Relaxed point defects in ScAgPo2 (P3m1)

Each is one defect in a periodic cell, named by the atoms that it adds and removes. Nearby atoms may have rearranged, and its site needn't be the most stable one. Unless it was free, the lattice is the bulk crystal's, which may come from another functional.

One Ag vacancy (Ag17Po36Sc18), relaxed in r2SCAN+rVV10:
71
Lattice="-13.0548 0 0 6.5274 -11.3058 0 -19.5823 11.3058 15.2922" pbc="T T T"
Sc 0 -7.525 0.011
Sc -2.166 -3.775 0.011
Sc 2.166 -3.775 0.011
Sc -8.597 -7.599 0.166
Sc -4.458 -7.599 0.166
Sc -6.527 -3.802 0.208
Sc -8.732 0.017 0.208
Sc -4.323 0.017 0.208
Sc -13.055 0.123 0.166
Po 0 -5.025 1.648
Po -2.158 -8.74 1.717
Po 2.158 -8.74 1.717
Po -8.758 -5.036 1.717
Po -4.297 -5.036 1.717
Po -10.916 -1.298 1.717
Po -2.138 -1.298 1.717
Po -6.527 -1.256 1.795
Po -6.527 -8.793 1.902
Ag -13.055 -5.025 4.436
Ag -8.632 -5.1 4.509
Ag -4.423 -5.1 4.509
Ag -15.201 -1.157 4.509
Ag -10.909 -1.157 4.509
Ag -17.305 2.488 4.509
Ag -8.804 2.488 4.509
Ag -6.527 -1.256 4.607
Po -6.527 -6.434 5.941
Po -8.77 -2.551 5.908
Po -4.285 -2.551 5.908
Po -15.098 1.333 5.941
Po -11.011 1.333 5.941
Po -6.527 1.333 5.908
Po -10.902 -6.268 5.99
Po -2.152 -6.268 5.99
Po -13.055 -2.539 5.99
Sc -6.527 -3.834 7.589
Sc -17.35 0.033 7.589
Sc -8.76 0.033 7.589
Sc -15.209 -3.781 7.792
Sc -10.901 -3.781 7.792
Sc -13.055 -0.004 7.77
Sc -19.582 3.794 7.792
Sc -15.234 3.771 7.77
Sc -10.875 3.771 7.77
Po -19.582 -1.256 9.172
Po -15.268 -1.238 9.341
Po -10.842 -1.238 9.341
Po -21.756 2.471 9.341
Po -17.409 2.471 9.341
Po -23.968 6.304 9.341
Po -15.196 6.304 9.341
Po -13.055 2.512 9.407
Po -19.582 6.281 9.453
Ag -19.582 -1.256 11.94
Ag -15.322 -1.301 12.127
Ag -10.788 -1.301 12.127
Ag -21.674 2.456 12.127
Ag -17.491 2.456 12.127
Ag -23.941 6.383 12.127
Ag -15.224 6.383 12.127
Ag -13.055 2.512 12.203
Ag -19.582 6.281 12.292
Po -23.908 1.241 13.627
Po -15.257 1.241 13.627
Po -21.835 4.98 13.591
Po -17.329 4.98 13.591
Po -26.11 5.055 13.627
Po -19.582 8.882 13.591
Po -19.582 1.165 13.667
Po -28.207 8.839 13.667
Po -24.013 8.839 13.667
